Relaxed structures: HfB2 on CdSe(10-10)

The contact is strained to fit the semiconductor's face, in one or more orientations, and the learned potential PET-MAD chose the terminations. DFT then relaxed each cell, with the semiconductor's middle held.

A periodic cell with two interfaces (B56Cd24Hf35Se31), relaxed in r2SCAN:
146
Lattice="4.3461 7.0889 0 -4.3461 7.0889 0 -0.6229 0.8815 40.1714" pbc="T T T"
Se 0 0.879 0.627
Cd 0 3.544 0.627
Se 0 7.968 0.627
Cd 0 10.633 0.627
Se 0 4.424 3.136
Cd -4.346 7.089 3.136
Cd 0 7.088 3.136
Se 0 11.513 3.136
Cd -2.173 3.544 4.391
Se -2.173 7.968 4.391
Se 2.173 7.968 4.391
Cd -2.173 10.633 4.391
Cd 2.021 6.995 6.803
Se -2.025 4.399 6.949
Cd -2.093 7.066 6.923
Se 1.925 4.341 6.955
Cd -0.049 10.812 7.818
Se -0.095 0.476 8.034
Se 0.048 8.198 8.017
Cd -0.07 3.148 8.351
Cd 3.684 6.697 10.497
Cd 0.819 8.714 10.528
Se -0.323 2.64 11.004
Se -2.756 4.692 10.97
Se 0.512 5.815 10.982
Se -2.107 7.768 11.036
Se -1.416 10.829 10.963
Hf 1.044 4.032 12.891
Hf -1.421 6.065 12.89
Hf 1.677 7.072 12.947
Hf -3.929 8.08 12.937
Hf 2.252 10.109 12.913
Hf -0.192 12.128 12.925
Hf -0.846 9.103 12.953
B -0.204 2.682 14.601
B -0.809 4.364 14.562
B -2.682 4.709 14.607
B 2.293 5.375 14.578
B 0.421 5.719 14.599
B -3.285 6.388 14.578
B 3.521 6.732 14.62
B -0.188 7.401 14.578
B -2.064 7.739 14.611
B 2.916 8.421 14.581
B 1.033 8.761 14.617
B -2.673 9.43 14.581
B 0.429 10.444 14.587
B -1.447 10.785 14.614
Hf 1.041 4.031 16.321
Hf -1.438 6.056 16.324
Hf 1.664 7.068 16.323
Hf -3.923 8.082 16.319
Hf -0.818 9.095 16.325
Hf 2.289 10.109 16.321
Hf -0.197 12.134 16.324
B -0.811 4.364 18.049
B 2.294 5.377 18.05
B -3.294 6.391 18.049
B 2.914 8.415 18.048
B 0.431 10.441 18.049
B -0.206 2.684 18.053
B -2.69 4.709 18.055
B 0.414 5.722 18.052
B 3.519 6.734 18.058
B -0.19 7.403 18.05
B -2.067 7.748 18.053
B 1.037 8.761 18.057
B -2.674 9.428 18.051
B -1.45 10.785 18.055
Hf 1.043 4.032 19.778
Hf -1.439 6.056 19.776
Hf 1.664 7.069 19.779
Hf -3.924 8.082 19.779
Hf -0.82 9.095 19.778
Hf 2.286 10.107 19.778
Hf -0.199 12.133 19.778
B -0.207 2.683 21.496
B -0.812 4.364 21.504
B -2.69 4.709 21.494
B 2.293 5.378 21.502
B 0.415 5.721 21.495
B -3.295 6.391 21.504
B -0.19 7.402 21.503
B -2.069 7.748 21.496
B 2.914 8.415 21.5
B 1.034 8.759 21.497
B -2.674 9.428 21.505
B 0.43 10.441 21.5
B -1.446 10.786 21.497
B -0.828 13.825 21.496
Hf 1.043 4.03 23.231
Hf -1.438 6.056 23.223
Hf 1.665 7.069 23.231
Hf -3.923 8.082 23.224
Hf -0.821 9.094 23.223
Hf 2.281 10.107 23.225
Hf -0.199 12.133 23.225
B -0.201 2.684 24.936
B -2.693 4.708 24.926
B 0.423 5.721 24.939
B -2.069 7.744 24.935
B 1.037 8.754 24.946
B -1.441 10.78 24.939
B -0.823 13.827 24.944
B -0.802 4.365 24.97
B 2.3 5.381 24.98
B -3.292 6.397 24.966
B -0.183 7.399 24.985
B 2.914 8.419 24.987
B -2.67 9.426 24.988
B 0.426 10.438 24.972
Hf 1.051 4.044 26.641
Hf -1.448 6.047 26.622
Hf 2.259 10.114 26.623
Hf -0.187 12.149 26.614
Hf 1.671 7.066 26.667
Hf -3.932 8.085 26.653
Hf -0.815 9.089 26.658
Se -0.302 2.744 28.506
Se 0.346 5.755 28.542
Se -2.112 7.681 28.522
Se -1.412 10.806 28.499
Se 1.034 8.856 28.564
Se -0.82 13.801 28.559
Cd -2.744 4.723 29.121
Cd -2.969 10.309 30.616
Cd -2.773 7.767 31.587
Se -2.784 5.127 31.794
Se 1.546 5.36 32.171
Cd 1.531 7.947 32.505
Se -0.522 1.727 33.259
Cd -0.667 4.407 33.285
Se -0.753 8.832 33.26
Cd -0.582 11.507 33.264
Se -0.623 5.305 35.78
Cd -0.623 7.97 35.78
Cd 3.723 7.97 35.78
Se -0.623 12.394 35.78
Cd 1.55 4.426 37.035
Se -2.796 8.85 37.035
Se 1.55 8.85 37.035
Cd 1.55 11.514 37.035
Se -2.796 5.305 39.544
Se 1.55 5.305 39.544
Cd -2.796 7.97 39.544
Cd 1.55 7.97 39.544
